Relaxed crystal structures

K2NaMnCl6 (P21/c), relaxed in r2SCAN+U:
{"group": "P2_1/n", "cell": {"a": 6.885, "b": 7.13, "c": 10.458, "beta": 88.35}, "sites": [["Mn", "2a", 0, 0, 0], ["Na", "2d", 0, 0, 0.5], ["K", "4e", 0.5118, 0.9429, 0.2539], ["Cl", "4e", 0.0588, 0.0074, 0.2442], ["Cl", "4e", 0.7191, 0.1746, 0.0329], ["Cl", "4e", 0.1757, 0.2771, 0.9692]]}

Na2AgMnCl6 (P21/c), relaxed in r2SCAN+U:
{"group": "P2_1/n", "cell": {"a": 6.565, "b": 7.092, "c": 9.58, "beta": 88.97}, "sites": [["Mn", "2a", 0, 0, 0], ["Ag", "2d", 0, 0, 0.5], ["Na", "4e", 0.532, 0.9077, 0.2563], ["Cl", "4e", 0.1258, 0.0339, 0.2451], ["Cl", "4e", 0.7004, 0.1738, 0.0647], ["Cl", "4e", 0.178, 0.3026, 0.9409]]}

Rb2NaMnCl6 (P21/c), relaxed in r2SCAN+U:
{"group": "P2_1/n", "cell": {"a": 7.294, "b": 7.296, "c": 10.066, "beta": 90.33}, "sites": [["Mn", "2a", 0, 0, 0], ["Na", "2d", 0, 0, 0.5], ["Rb", "4e", 0.5013, 0.9918, 0.2511], ["Cl", "4e", 0.0296, -0.0029, 0.2294], ["Cl", "4e", 0.7633, 0.2163, 0.0153], ["Cl", "4e", 0.2354, 0.2577, 0.9861]]}

Rb2NaMnCl6 (P21/c), relaxed in PBE+U:
{"group": "P2_1/n", "cell": {"a": 7.334, "b": 7.513, "c": 10.34, "beta": 90.16}, "sites": [["Mn", "2a", 0, 0, 0], ["Na", "2d", 0, 0, 0.5], ["Rb", "4e", 0.51, 0.9639, 0.2546], ["Cl", "4e", 0.0452, -0.0026, 0.2264], ["Cl", "4e", 0.7456, 0.1918, 0.0247], ["Cl", "4e", 0.2164, 0.2771, 0.9781]]}
